Relaxed structures: P4/nmm CaHBr(001) on F-43m BP(110)

6 cells of CaHBr(001) on 6 of BP(110), with [100] along [1-1-1]; the film is strained by +2.1% and −3.8% in the plane and +1.0% along its normal. The learned potential PET-MAD placed the film on the substrate, for up to three pairs of terminations. DFT then relaxed up to 6 Å on each side of the interface, with the rest of the substrate held and the rest of the film rigid, and the same atoms of each slab alone.

The interface (84 B, 36 Br, 36 Ca, 36 H and 84 P atoms), relaxed in r2SCAN+rVV10:
276
Lattice="6.4021 4.527 0 -6.4021 9.0539 0 0 0 60.48" pbc="T T F"
P 0.001 1.087 7.371
P -3.201 5.614 7.371
P 0.001 5.614 7.371
P 3.201 5.614 7.371
P -3.201 10.141 7.371
P 0.001 10.141 7.371
B 1.602 2.029 7.842
B -1.599 6.556 7.842
B 1.602 6.556 7.842
B 4.803 6.556 7.842
B -1.6 11.083 7.842
B 1.602 11.083 7.842
B 0 0.004 9.089
P -1.6 3.427 9.112
P 1.601 3.427 9.112
P 4.802 3.427 9.112
B -3.201 4.531 9.089
B 0 4.531 9.089
B 3.201 4.531 9.089
P -4.801 7.954 9.112
P -1.6 7.954 9.112
P 1.601 7.954 9.112
B -3.201 9.058 9.089
B 0 9.058 9.089
P 0.001 1.128 10.71
B -1.6 2.262 10.723
B 1.602 2.262 10.723
P -3.2 5.655 10.71
P 0.001 5.655 10.71
P 3.202 5.655 10.71
B -4.801 6.789 10.723
B -1.599 6.789 10.723
B 1.601 6.789 10.723
P -3.2 10.182 10.71
P 0.001 10.182 10.71
B -1.599 11.316 10.723
B 0 0 12.316
P -1.601 3.395 12.316
P 1.6 3.395 12.316
P 4.802 3.395 12.316
B -3.201 4.527 12.316
B 0 4.527 12.316
B 3.201 4.527 12.316
P -4.802 7.922 12.316
P -1.601 7.922 12.316
P 1.6 7.922 12.316
B -3.201 9.054 12.316
B 0 9.054 12.316
P 0 1.132 13.917
B -1.6 2.264 13.917
B 1.6 2.264 13.917
P -3.201 5.659 13.917
P 0 5.659 13.917
P 3.201 5.659 13.917
B -4.802 6.79 13.917
B -1.6 6.79 13.917
B 1.601 6.79 13.917
P -3.201 10.186 13.917
P 0 10.186 13.917
B -1.6 11.317 13.917
B 0 0 15.517
P -1.601 3.395 15.517
P 1.6 3.395 15.517
P 4.802 3.395 15.517
B -3.201 4.527 15.517
B 0 4.527 15.517
B 3.201 4.527 15.517
P -4.802 7.922 15.517
P -1.601 7.922 15.517
P 1.6 7.922 15.517
B -3.201 9.054 15.517
B 0 9.054 15.517
P 0 1.132 17.118
B -1.6 2.264 17.118
B 1.6 2.264 17.118
P -3.201 5.659 17.118
P 0 5.659 17.118
P 3.201 5.659 17.118
B -4.802 6.79 17.118
B -1.6 6.79 17.118
B 1.601 6.79 17.118
P -3.201 10.186 17.118
P 0 10.186 17.118
B -1.6 11.317 17.118
B 0 0 18.718
P -1.601 3.395 18.718
P 1.6 3.395 18.718
P 4.802 3.395 18.718
B -3.201 4.527 18.718
B 0 4.527 18.718
B 3.201 4.527 18.718
P -4.802 7.922 18.718
P -1.601 7.922 18.718
P 1.6 7.922 18.718
B -3.201 9.054 18.718
B 0 9.054 18.718
P 0 1.132 20.319
B -1.6 2.264 20.319
B 1.6 2.264 20.319
P -3.201 5.659 20.319
P 0 5.659 20.319
P 3.201 5.659 20.319
B -4.802 6.79 20.319
B -1.6 6.79 20.319
B 1.601 6.79 20.319
P -3.201 10.186 20.319
P 0 10.186 20.319
B -1.6 11.317 20.319
B 0 0 21.919
P -1.601 3.395 21.919
P 1.6 3.395 21.919
P 4.802 3.395 21.919
B -3.201 4.527 21.919
B 0 4.527 21.919
B 3.201 4.527 21.919
P -4.802 7.922 21.919
P -1.601 7.922 21.919
P 1.6 7.922 21.919
B -3.201 9.054 21.919
B 0 9.054 21.919
P -0.001 1.135 23.519
B -1.601 2.267 23.521
B 1.6 2.267 23.521
P -3.201 5.661 23.519
P 0 5.661 23.521
P 3.201 5.662 23.52
B -4.802 6.793 23.519
B -1.601 6.793 23.522
B 1.6 6.793 23.522
P -3.201 10.189 23.52
P 0 10.189 23.52
B -1.601 11.32 23.523
P -1.601 3.394 25.129
P 1.6 3.395 25.13
P 4.802 3.394 25.133
B -0.001 4.523 25.116
B 3.201 4.522 25.114
P -4.802 7.921 25.125
P -1.601 7.921 25.132
P 1.6 7.922 25.131
B -3.201 9.05 25.115
B -0.002 9.049 25.113
B 3.202 9.049 25.113
B 0 13.576 25.112
P 0 1.159 26.727
B 1.6 2.263 26.733
P -3.201 5.687 26.727
P -0.001 5.685 26.735
P 3.2 5.683 26.731
B -1.601 6.792 26.74
B 1.6 6.788 26.736
B 4.801 6.788 26.733
P -3.201 10.213 26.732
P -0.002 10.209 26.731
B -1.6 11.318 26.742
B 1.599 11.312 26.723
B -0.001 4.273 27.996
B 3.2 4.278 27.999
B -3.2 8.803 27.991
B -0.001 8.803 28
B 3.201 8.81 27.99
B -0.001 13.332 27.988
P -4.802 7.852 28.442
P -1.605 3.331 28.462
P 1.599 3.325 28.466
P -1.603 7.858 28.479
P 1.606 7.861 28.463
P -1.599 12.392 28.476
Br -0.545 1.735 31.878
Br 2.655 4.028 31.906
Br -2.712 4.765 31.858
Br 0.489 7.007 31.916
Br -1.63 10.036 31.869
Br -4.831 7.785 31.965
Ca -0.032 4.381 33.246
Ca 3.176 6.651 33.239
Ca -2.161 7.4 33.248
Ca 1.033 9.659 33.254
Ca -4.292 10.425 33.254
Ca -1.096 12.686 33.252
H 1.039 2.879 34.546
H -1.63 3.254 34.525
H 4.242 5.145 34.548
H 1.572 5.515 34.535
H -1.102 5.885 34.548
H -3.76 6.26 34.537
H 2.109 8.155 34.544
H -0.564 8.534 34.536
H -5.899 9.296 34.543
H -2.694 11.552 34.533
H -3.222 8.916 34.552
H -0.036 11.169 34.551
Ca -0.562 1.745 35.844
Ca 2.64 4.01 35.84
Ca -2.697 4.76 35.846
Ca 0.504 7.022 35.837
Ca -4.829 7.779 35.832
Ca -1.629 10.042 35.848
Br -0.028 4.384 37.161
Br 3.173 6.647 37.161
Br -2.162 7.402 37.161
Br 1.039 9.665 37.161
Br -4.296 10.42 37.161
Br -1.095 12.683 37.161
Br -0.559 1.741 39.854
Br 2.642 4.005 39.854
Br -2.693 4.759 39.854
Br 0.508 7.023 39.854
Br -4.827 7.777 39.854
Br -1.626 10.041 39.854
Ca -0.027 4.382 41.183
Ca 3.174 6.645 41.183
Ca -2.16 7.4 41.183
Ca 1.04 9.663 41.183
Ca -4.295 10.418 41.183
Ca -1.093 12.681 41.183
H 1.04 2.872 42.499
H -1.63 3.252 42.48
H 4.241 5.135 42.499
H 1.571 5.516 42.48
H -1.094 5.89 42.499
H -3.764 6.27 42.48
H 2.107 8.153 42.499
H -0.563 8.534 42.48
H -3.228 8.908 42.499
H -5.898 9.288 42.48
H -0.027 11.171 42.499
H -2.697 11.552 42.48
Ca -0.562 1.744 43.794
Ca 2.639 4.007 43.794
Ca -2.696 4.762 43.794
Ca 0.505 7.025 43.794
Ca -4.83 7.78 43.794
Ca -1.629 10.043 43.794
Br -0.028 4.384 45.122
Br 3.173 6.647 45.122
Br -2.162 7.402 45.122
Br 1.039 9.665 45.122
Br -4.296 10.42 45.122
Br -1.095 12.683 45.122
Br -0.559 1.741 47.816
Br 2.642 4.005 47.816
Br -2.693 4.759 47.816
Br 0.508 7.023 47.816
Br -4.827 7.777 47.816
Br -1.626 10.041 47.816
Ca -0.033 4.383 49.13
Ca 3.168 6.647 49.13
Ca -2.167 7.401 49.13
Ca 1.035 9.665 49.13
Ca -4.301 10.419 49.13
Ca -1.1 12.682 49.13
H 1.035 2.874 50.445
H -1.628 3.254 50.429
H 4.236 5.138 50.445
H 1.573 5.517 50.429
H -1.099 5.892 50.445
H -3.762 6.272 50.429
H 2.102 8.156 50.445
H -0.561 8.535 50.429
H -3.233 8.91 50.445
H -5.896 9.29 50.429
H -0.032 11.174 50.445
H -2.695 11.553 50.429
Ca -0.56 1.747 51.734
Ca 2.641 4.011 51.734
Ca -2.695 4.765 51.734
Ca 0.507 7.029 51.734
Ca -4.829 7.783 51.734
Ca -1.627 10.047 51.734
Br -0.027 4.388 53.101
Br 3.175 6.652 53.101
Br -2.161 7.406 53.101
Br 1.041 9.669 53.101
Br -4.295 10.424 53.101
Br -1.094 12.688 53.101

The strained slab of P4/nmm CaHBr(001) alone (36 Br, 36 Ca and 36 H atoms), relaxed in r2SCAN+rVV10:
108
Lattice="6.4021 4.527 0 -6.4021 9.0539 0 0 0 34.56" pbc="T T F"
Br -0.561 1.745 6.666
Br 2.64 4.008 6.666
Br -2.695 4.763 6.666
Br 0.506 7.026 6.666
Br -4.829 7.78 6.666
Br -1.628 10.044 6.666
Ca -0.028 4.386 8.031
Ca 3.173 6.65 8.031
Ca -2.162 7.404 8.031
Ca 1.039 9.668 8.031
Ca -4.296 10.422 8.031
Ca -1.095 12.686 8.031
H 1.039 2.874 9.337
H -1.63 3.252 9.322
H 4.24 5.138 9.337
H 1.571 5.516 9.322
H -1.095 5.892 9.337
H -3.764 6.27 9.322
H 2.106 8.155 9.337
H -0.563 8.534 9.322
H -3.229 8.91 9.337
H -5.898 9.288 9.322
H -0.028 11.173 9.337
H -2.697 11.552 9.322
Ca -0.561 1.744 10.637
Ca 2.64 4.007 10.637
Ca -2.695 4.761 10.637
Ca 0.506 7.025 10.637
Ca -4.829 7.779 10.637
Ca -1.628 10.043 10.637
Br -0.026 4.382 11.954
Br 3.175 6.645 11.954
Br -2.16 7.4 11.954
Br 1.041 9.663 11.954
Br -4.294 10.418 11.954
Br -1.093 12.681 11.954
Br -0.557 1.739 14.647
Br 2.644 4.003 14.647
Br -2.691 4.757 14.647
Br 0.51 7.021 14.647
Br -4.825 7.775 14.647
Br -1.624 10.039 14.647
Ca -0.024 4.38 15.976
Ca 3.177 6.643 15.976
Ca -2.158 7.398 15.976
Ca 1.043 9.661 15.976
Ca -4.292 10.416 15.976
Ca -1.091 12.679 15.976
H 1.042 2.87 17.292
H -1.627 3.25 17.273
H 4.243 5.133 17.292
H 1.574 5.514 17.273
H -1.092 5.888 17.292
H -3.761 6.268 17.273
H 2.109 8.151 17.292
H -0.56 8.532 17.273
H -3.226 8.906 17.292
H -5.895 9.286 17.273
H -0.025 11.169 17.292
H -2.694 11.55 17.273
Ca -0.56 1.742 18.587
Ca 2.641 4.005 18.587
Ca -2.693 4.76 18.587
Ca 0.507 7.023 18.587
Ca -4.827 7.778 18.587
Ca -1.626 10.041 18.587
Br -0.026 4.382 19.915
Br 3.175 6.645 19.915
Br -2.16 7.4 19.915
Br 1.041 9.663 19.915
Br -4.294 10.418 19.915
Br -1.093 12.681 19.915
Br -0.557 1.739 22.609
Br 2.644 4.003 22.609
Br -2.691 4.757 22.609
Br 0.51 7.021 22.609
Br -4.825 7.775 22.609
Br -1.624 10.039 22.609
Ca -0.03 4.381 23.923
Ca 3.171 6.645 23.923
Ca -2.164 7.399 23.923
Ca 1.037 9.663 23.923
Ca -4.298 10.417 23.923
Ca -1.097 12.681 23.923
H 1.038 2.872 25.238
H -1.626 3.252 25.222
H 4.239 5.136 25.238
H 1.575 5.516 25.222
H -1.096 5.89 25.238
H -3.76 6.27 25.222
H 2.105 8.154 25.238
H -0.559 8.533 25.222
H -3.23 8.908 25.238
H -5.894 9.288 25.222
H -0.029 11.172 25.238
H -2.693 11.551 25.222
Ca -0.558 1.746 26.527
Ca 2.643 4.009 26.527
Ca -2.692 4.763 26.527
Ca 0.509 7.027 26.527
Ca -4.826 7.781 26.527
Ca -1.625 10.045 26.527
Br -0.024 4.386 27.894
Br 3.177 6.65 27.894
Br -2.158 7.404 27.894
Br 1.043 9.668 27.894
Br -4.292 10.422 27.894
Br -1.091 12.686 27.894
